Relaxed structures from a DFT study of a stack of SiO2 on the polar faces of 4H-SiC

They can include metastable forms and reference structures, such as a clean host or a free molecule. Learned potentials proposed many of the starting structures, and made any amorphous part.

A periodic cell (C91H8O63Si120), relaxed in r2SCAN:
282
Lattice="11.0972 0 0 -0.4268 11.089 0 -0.8096 0.6209 25.9901" pbc="T T T"
C 4.06 4.633 0.501
C 4.931 1.633 0.642
C 3.169 7.624 0.622
C 7.96 1.04 0.73
C 0.971 5.3 0.722
C 6.157 6.861 0.695
C 8.275 9.026 0.696
C 10.849 0.11 0.756
C 1.885 2.38 0.753
C 10.012 3.05 0.779
C 7.032 3.888 0.772
C 9.182 6.065 0.808
C 0.182 8.287 0.796
C 5.302 9.814 0.777
C 2.316 10.559 0.752
Si 3.625 2.897 1.228
Si 2.753 5.852 1.165
Si 6.595 2.173 1.342
Si 5.737 5.128 1.289
Si 7.853 7.32 1.346
Si 4.876 8.084 1.327
Si 1.894 8.817 1.337
Si 7.032 10.319 1.264
Si 1.458 0.659 1.373
Si 0.604 3.577 1.377
Si 8.736 4.316 1.384
Si -0.226 6.583 1.429
Si 9.982 9.498 1.371
Si 4.032 11.041 1.356
Si 9.632 1.363 1.488
C 2.75 5.841 3.121
C 6.593 2.149 3.23
C 3.619 2.897 3.158
C 5.727 5.11 3.19
C 7.875 7.317 3.229
C 4.877 8.07 3.212
C 1.904 8.804 3.226
C 7.033 10.31 3.186
C 4.034 11.034 3.236
C 1.467 0.667 3.254
C 9.601 1.386 3.324
C 0.618 3.607 3.256
C 8.735 4.354 3.257
C -0.222 6.57 3.283
C 9.999 9.519 3.253
Si 5.309 3.385 3.838
Si 2.34 4.124 3.817
Si 7.437 5.593 3.85
Si 4.447 6.339 3.819
Si 1.496 7.071 3.846
Si 6.591 8.569 3.832
Si 6.17 0.427 3.856
Si 3.183 1.177 3.852
Si 0.209 1.894 3.915
Si 8.297 2.631 3.885
Si 10.444 4.842 3.887
Si 9.581 7.803 3.884
Si 3.606 9.305 3.86
Si 0.618 10.025 3.875
Si 8.725 10.749 3.893
C 5.312 3.38 5.74
C 2.342 4.124 5.73
C 7.441 5.595 5.743
C 4.453 6.342 5.725
C 1.492 7.072 5.744
C 6.589 8.564 5.733
C 6.169 0.416 5.75
C 3.183 1.172 5.756
C 0.2 1.896 5.791
C 8.296 2.63 5.767
C 10.442 4.848 5.767
C 9.584 7.806 5.767
C 3.607 9.303 5.756
C 0.621 10.028 5.771
C 8.723 10.754 5.775
Si 1.481 0.668 6.401
Si 9.578 1.395 6.385
Si 6.585 2.137 6.376
Si 3.612 2.892 6.384
Si 0.639 3.628 6.38
Si 8.727 4.36 6.372
Si 5.729 5.11 6.359
Si 2.762 5.843 6.38
Si -0.217 6.577 6.37
Si 7.864 7.326 6.362
Si 4.884 8.066 6.369
Si 1.907 8.797 6.388
Si 10.01 9.531 6.397
Si 7.014 10.277 6.394
Si 4.036 11.025 6.388
C 8.73 4.359 8.25
C 5.726 5.112 8.244
C -0.213 6.583 8.248
C 7.861 7.333 8.239
C 1.478 0.671 8.292
C 9.576 1.393 8.258
C 6.581 2.128 8.26
C 3.613 2.887 8.285
C 0.643 3.629 8.259
C 2.759 5.843 8.28
C 4.886 8.065 8.266
C 1.906 8.798 8.28
C 10.011 9.536 8.283
C 7.014 10.281 8.287
C 4.034 11.022 8.286
Si 6.992 3.859 8.841
Si 9.162 6.115 8.831
Si 7.873 0.919 8.918
Si 4.882 1.653 8.941
Si 1.909 2.402 8.927
Si 10.038 3.108 8.854
Si 4.033 4.61 8.92
Si 1.052 5.348 8.914
Si 6.163 6.832 8.892
Si 3.188 7.567 8.919
Si 0.197 8.302 8.904
Si 8.296 9.047 8.906
Si 5.308 9.785 8.924
Si 2.331 10.524 8.918
Si -0.665 11.267 8.911
C 10.05 3.097 10.716
C 6.984 3.85 10.693
C 9.161 6.121 10.681
C 7.877 0.924 10.83
C 1.906 2.411 10.834
C 4.037 4.611 10.829
C 1.05 5.345 10.825
C 6.165 6.832 10.79
C 3.192 7.569 10.826
C 0.192 8.297 10.796
C 8.295 9.047 10.803
C 5.308 9.785 10.83
C 2.326 10.526 10.807
C -0.669 11.276 10.804
C 4.879 1.652 10.871
Si 8.731 4.356 11.112
Si 1.471 0.677 11.417
Si 5.77 5.094 11.398
Si -0.259 6.563 11.406
Si 7.88 7.301 11.398
Si 1.895 8.801 11.427
Si 10.012 9.545 11.405
Si 7.019 10.281 11.448
Si 9.586 1.427 11.46
Si 6.604 2.165 11.458
Si 3.6 2.903 11.506
Si 0.603 3.623 11.464
Si 2.763 5.846 11.463
Si 4.9 8.062 11.471
Si 4.021 10.999 11.485
C 8.737 4.341 12.837
C 1.475 0.679 13.275
C 5.813 5.082 13.28
C -0.287 6.536 13.31
C 7.899 7.273 13.296
C 1.876 8.798 13.303
C 10.015 9.56 13.276
C 7.019 10.281 13.338
C 9.583 1.454 13.44
C 6.618 2.178 13.393
C 0.563 3.628 13.419
C 2.781 5.86 13.37
C 4.917 8.056 13.416
C 4.018 10.982 13.408
C 3.581 2.922 13.47
Si 7.634 5.44 13.812
Si 8.354 2.881 13.895
Si 10.194 4.795 13.865
Si 4.552 6.3 13.935
Si 1.419 7.075 13.908
Si 9.594 7.817 13.862
Si 0.616 10.047 13.898
Si 8.727 10.78 13.942
Si 6.167 0.429 13.974
Si 3.162 1.148 13.972
Si 0.224 1.876 14.004
Si 5.346 3.414 13.973
Si 6.66 8.529 13.976
Si 3.554 9.217 14.043
Si 2.245 4.196 14.053
C 8.717 4.409 15.162
H 1.258 7.149 15.356
O 9.536 7.951 15.494
O 0.67 10.215 15.546
O 6.052 0.434 15.591
O 2.958 1.03 15.605
O 5.508 3.624 15.607
O 4.788 6.164 15.566
O 6.986 8.569 15.611
O 8.732 10.525 15.576
O 0.429 1.663 15.666
O 1.992 4.48 15.672
O 3.325 8.943 15.661
Si 8.484 9.014 16.145
Si 1.532 0.549 16.234
H 8.697 4.45 16.248
Si 5.183 4.914 16.533
H 10.396 1.751 17.1
Si 2.396 5.132 17.11
O 2.439 6.748 17.107
Si 3.077 8.245 17.121
Si 6.216 0.748 17.152
O 7.442 1.787 17.318
O 3.877 4.568 17.423
O 6.274 5.282 17.662
O 8.753 8.966 17.713
O 4.879 1.454 17.754
O 4.541 8.177 17.792
O 1.225 11.508 17.835
O 6.078 10.407 17.873
O 10.008 1.527 17.959
O 2.09 9.107 18.074
O 1.496 4.579 18.336
Si 8.599 2.155 18.387
O 8.721 3.777 18.518
Si 5.576 9.066 18.642
O 8.949 6.485 18.701
Si 8.389 7.99 18.946
Si 1.476 10.328 18.947
O 6.777 8.066 19.052
Si 4.554 2.215 19.153
O 2.991 2.601 19.289
Si 5.882 5.039 19.259
O 5.49 3.483 19.419
Si 8.702 5.08 19.485
O 0.059 10.019 19.65
Si 1.879 3.702 19.66
H 4.831 5.934 19.733
O 8.149 1.456 19.778
O 4.847 9.552 19.986
O 7.229 5.233 20.14
O 0.525 2.995 20.203
O 2.501 10.67 20.177
O 4.968 1.162 20.3
O 9.045 8.589 20.282
O 9.803 4.872 20.643
Si 4.055 10.764 20.677
Si 10.088 9.698 20.819
O 2.431 4.654 20.883
Si 8.662 1.171 21.278
Si -0.52 3.605 21.297
O 9.249 10.992 21.309
O 9.515 2.481 21.728
O 1.05 6.705 21.752
O -0.231 9.034 22.077
O 7.346 0.933 22.212
Si 1.648 5.254 22.177
O 4.517 10.665 22.229
O 0.405 4.224 22.499
Si 0.193 7.644 22.756
Si 5.62 11.523 23.069
O 9.964 6.801 23.2
O 2.529 5.518 23.509
O 5.218 1.571 23.832
O 1.14 7.919 24.047
O 8.832 4.462 24.095
O 4.104 3.701 24.219
O 9.766 2.034 24.314
O 5.08 5.989 24.308
O 3.935 8.181 24.265
O 6.677 8.246 24.274
O 2.388 10.116 24.33
O 8.707 10.376 24.328
O 6.159 10.653 24.307
O -0.002 11.236 24.328
O 2.619 1.584 24.363
Si 9.59 5.879 24.467
Si 3.677 5.178 24.605
Si 4.072 2.206 24.748
Si 5.321 7.513 24.817
Si 2.441 8.561 24.763
Si 7.316 9.67 24.833
Si 1.498 11.319 24.899
Si 9.632 11.626 24.882
Si 8.798 3.123 25.041
O 7.445 2.141 25.321
O -0.094 5.665 25.281
O 8.548 6.766 25.35
H 0.993 3.013 25.648
H 6.254 4.497 25.667
H -0.647 8.861 25.691
H 4.46 10.446 25.675

A periodic cell (C91H8O63Si120), relaxed in HSE06:
282
Lattice="11.0972 0 0 -0.4268 11.089 0 -0.8096 0.6209 25.9901" pbc="T T T"
C 4.058 4.634 0.513
C 3.166 7.625 0.637
C 7.963 1.048 0.743
C 4.934 1.633 0.659
C 0.968 5.3 0.733
C 6.153 6.863 0.713
C 8.271 9.032 0.712
C 10.85 0.114 0.78
C 1.886 2.381 0.773
C 10.013 3.052 0.804
C 7.031 3.891 0.79
C 9.183 6.068 0.815
C 0.181 8.29 0.816
C 5.304 9.817 0.791
C 2.317 10.561 0.772
Si 3.627 2.897 1.244
Si 2.75 5.852 1.181
Si 5.734 5.129 1.303
Si 4.874 8.086 1.341
Si 7.033 10.327 1.282
Si 1.458 0.662 1.393
Si 6.596 2.176 1.362
Si 0.606 3.579 1.397
Si 8.736 4.32 1.401
Si -0.227 6.584 1.446
Si 7.852 7.322 1.357
Si 1.893 8.819 1.354
Si 9.98 9.5 1.388
Si 4.033 11.043 1.372
Si 9.632 1.365 1.51
C 2.75 5.842 3.131
C 6.593 2.151 3.246
C 3.62 2.898 3.169
C 5.726 5.111 3.202
C 7.874 7.319 3.239
C 4.876 8.072 3.223
C 1.904 8.805 3.24
C 7.033 10.313 3.199
C 4.034 11.036 3.249
C 1.468 0.668 3.27
C 9.601 1.388 3.343
C 0.619 3.608 3.273
C 8.734 4.357 3.271
C -0.222 6.571 3.298
C 9.998 9.521 3.267
Si 5.308 3.387 3.849
Si 2.341 4.125 3.827
Si 4.447 6.341 3.828
Si 6.59 8.572 3.839
Si 6.17 0.429 3.867
Si 3.184 1.179 3.863
Si 0.21 1.895 3.928
Si 8.297 2.633 3.896
Si 10.444 4.844 3.898
Si 7.436 5.595 3.859
Si 1.497 7.072 3.856
Si 9.58 7.804 3.893
Si 3.605 9.307 3.871
Si 0.617 10.025 3.886
Si 8.725 10.75 3.905
C 5.312 3.38 5.747
C 2.344 4.125 5.736
C 7.441 5.596 5.748
C 4.452 6.343 5.73
C 1.494 7.073 5.75
C 6.589 8.566 5.737
C 6.169 0.416 5.757
C 3.184 1.173 5.763
C 0.2 1.897 5.8
C 8.296 2.631 5.774
C 10.442 4.849 5.774
C 9.584 7.807 5.773
C 3.607 9.304 5.763
C 0.621 10.029 5.778
C 8.723 10.754 5.783
Si 1.481 0.668 6.406
Si 9.578 1.395 6.388
Si 6.584 2.137 6.38
Si 3.612 2.892 6.389
Si 0.64 3.628 6.383
Si 8.727 4.361 6.375
Si 5.728 5.111 6.362
Si 2.762 5.844 6.384
Si -0.216 6.578 6.372
Si 7.863 7.328 6.363
Si 4.884 8.067 6.372
Si 1.907 8.798 6.391
Si 10.01 9.531 6.401
Si 7.014 10.277 6.398
Si 4.036 11.026 6.393
C 5.725 5.113 8.243
C -0.212 6.583 8.246
C 7.861 7.334 8.237
C 1.479 0.671 8.293
C 9.576 1.391 8.258
C 6.58 2.127 8.26
C 3.613 2.886 8.286
C 0.645 3.629 8.259
C 8.731 4.358 8.25
C 2.759 5.843 8.28
C 4.886 8.065 8.265
C 1.907 8.798 8.28
C 10.011 9.536 8.283
C 7.013 10.281 8.287
C 4.034 11.022 8.287
Si 10.04 3.106 8.849
Si 6.991 3.859 8.835
Si 9.162 6.117 8.824
Si 7.874 0.919 8.916
Si 4.882 1.653 8.941
Si 1.91 2.402 8.925
Si 4.033 4.609 8.917
Si 1.053 5.347 8.911
Si 6.163 6.832 8.888
Si 3.189 7.567 8.916
Si 0.198 8.302 8.901
Si 8.296 9.047 8.903
Si 5.308 9.785 8.922
Si 2.332 10.524 8.916
Si -0.664 11.267 8.908
C 10.053 3.094 10.707
C 6.982 3.848 10.683
C 9.162 6.122 10.67
C 7.878 0.924 10.824
C 1.908 2.411 10.828
C 4.038 4.61 10.822
C 1.052 5.343 10.818
C 6.165 6.831 10.783
C 3.193 7.568 10.82
C 0.194 8.296 10.789
C 8.295 9.046 10.795
C 5.308 9.785 10.824
C 2.327 10.525 10.803
C -0.669 11.275 10.797
C 4.879 1.651 10.867
Si 8.732 4.355 11.089
Si 1.471 0.676 11.406
Si 6.605 2.165 11.449
Si 5.771 5.093 11.386
Si -0.258 6.561 11.395
Si 7.882 7.3 11.385
Si 1.896 8.8 11.417
Si 10.013 9.543 11.393
Si 7.019 10.281 11.438
Si 9.586 1.426 11.453
Si 3.6 2.902 11.499
Si 0.603 3.622 11.456
Si 2.764 5.844 11.452
Si 4.901 8.061 11.463
Si 4.021 10.999 11.48
C 8.739 4.338 12.812
C 1.475 0.678 13.262
C 5.817 5.081 13.265
C -0.286 6.531 13.293
C 7.9 7.268 13.279
C 1.877 8.796 13.29
C 10.016 9.557 13.26
C 7.019 10.28 13.325
C 9.582 1.452 13.427
C 6.62 2.178 13.379
C 0.563 3.626 13.407
C 2.784 5.859 13.355
C 4.918 8.055 13.402
C 4.019 10.98 13.401
C 3.581 2.922 13.459
Si 10.193 4.792 13.84
Si 7.638 5.435 13.787
Si 9.595 7.813 13.841
Si 8.355 2.881 13.87
Si 4.555 6.297 13.918
Si 1.42 7.071 13.891
Si 0.617 10.046 13.88
Si 8.728 10.774 13.925
Si 6.169 0.43 13.963
Si 3.16 1.147 13.959
Si 0.224 1.873 13.99
Si 5.348 3.415 13.957
Si 2.245 4.197 14.039
Si 6.664 8.526 13.956
Si 3.554 9.214 14.031
C 8.719 4.406 15.128
H 1.259 7.142 15.338
O 4.792 6.161 15.546
O 9.539 7.942 15.47
O 0.668 10.213 15.524
O 6.063 0.446 15.58
O 2.95 1.027 15.588
O 0.425 1.656 15.649
O 5.511 3.63 15.586
O 6.993 8.56 15.586
O 3.324 8.938 15.648
O 8.735 10.511 15.555
O 1.988 4.486 15.654
Si 8.488 9.001 16.12
Si 1.526 0.542 16.214
H 8.701 4.447 16.213
Si 5.181 4.914 16.513
Si 6.214 0.752 17.143
H 10.393 1.766 17.084
Si 2.396 5.136 17.089
O 2.439 6.75 17.084
Si 3.071 8.246 17.108
O 7.445 1.776 17.326
O 3.875 4.571 17.397
O 6.264 5.277 17.649
O 4.881 1.466 17.74
O 8.75 8.943 17.687
O 4.525 8.191 17.796
O 1.219 11.491 17.814
O 10.013 1.55 17.945
O 6.058 10.409 17.861
O 2.071 9.095 18.058
O 1.504 4.592 18.323
Si 8.603 2.159 18.384
O 8.709 3.78 18.509
Si 5.57 9.072 18.638
O 8.941 6.48 18.709
Si 8.384 7.987 18.931
Si 1.473 10.319 18.933
O 6.774 8.075 19.038
Si 4.545 2.22 19.137
Si 5.869 5.039 19.243
O 2.984 2.608 19.272
O 5.472 3.487 19.411
Si 8.686 5.074 19.484
Si 1.881 3.715 19.647
H 4.82 5.938 19.715
O 0.066 10.021 19.656
O 8.174 1.462 19.78
O 4.861 9.559 19.991
O 7.211 5.23 20.128
O 0.525 3.013 20.184
O 2.509 10.658 20.152
O 4.954 1.165 20.28
O 9.044 8.595 20.258
O 9.776 4.851 20.648
Si 4.055 10.768 20.667
Si 10.088 9.688 20.814
O 2.433 4.659 20.872
Si 8.673 1.164 21.28
Si -0.516 3.599 21.29
O 9.244 10.975 21.311
O 9.545 2.457 21.736
O 1.056 6.697 21.765
O -0.242 9.01 22.069
O 7.349 0.939 22.205
Si 1.656 5.245 22.174
O 4.517 10.687 22.218
O 0.414 4.217 22.484
Si 0.197 7.633 22.765
Si 5.624 11.531 23.064
O 9.976 6.789 23.224
O 2.535 5.492 23.51
O 5.224 1.57 23.843
O 1.148 7.921 24.048
O 8.833 4.462 24.129
O 4.122 3.701 24.244
O 9.756 2.033 24.34
O 5.073 5.997 24.326
O 3.933 8.188 24.287
O 6.674 8.249 24.304
O 6.166 10.653 24.295
O 2.628 1.584 24.384
O 2.378 10.119 24.352
O 8.71 10.38 24.359
O -0.001 11.253 24.354
Si 9.593 5.877 24.493
Si 3.679 5.175 24.616
Si 4.082 2.204 24.764
Si 5.315 7.518 24.837
Si 2.438 8.565 24.779
Si 7.312 9.677 24.848
Si 1.498 11.325 24.921
Si 9.631 11.631 24.909
Si 8.796 3.123 25.071
O -0.097 5.668 25.312
O 7.446 2.146 25.358
O 8.555 6.764 25.374
H 0.994 3.01 25.669
H 6.252 4.498 25.686
H -0.648 8.866 25.712
H 4.465 10.45 25.689
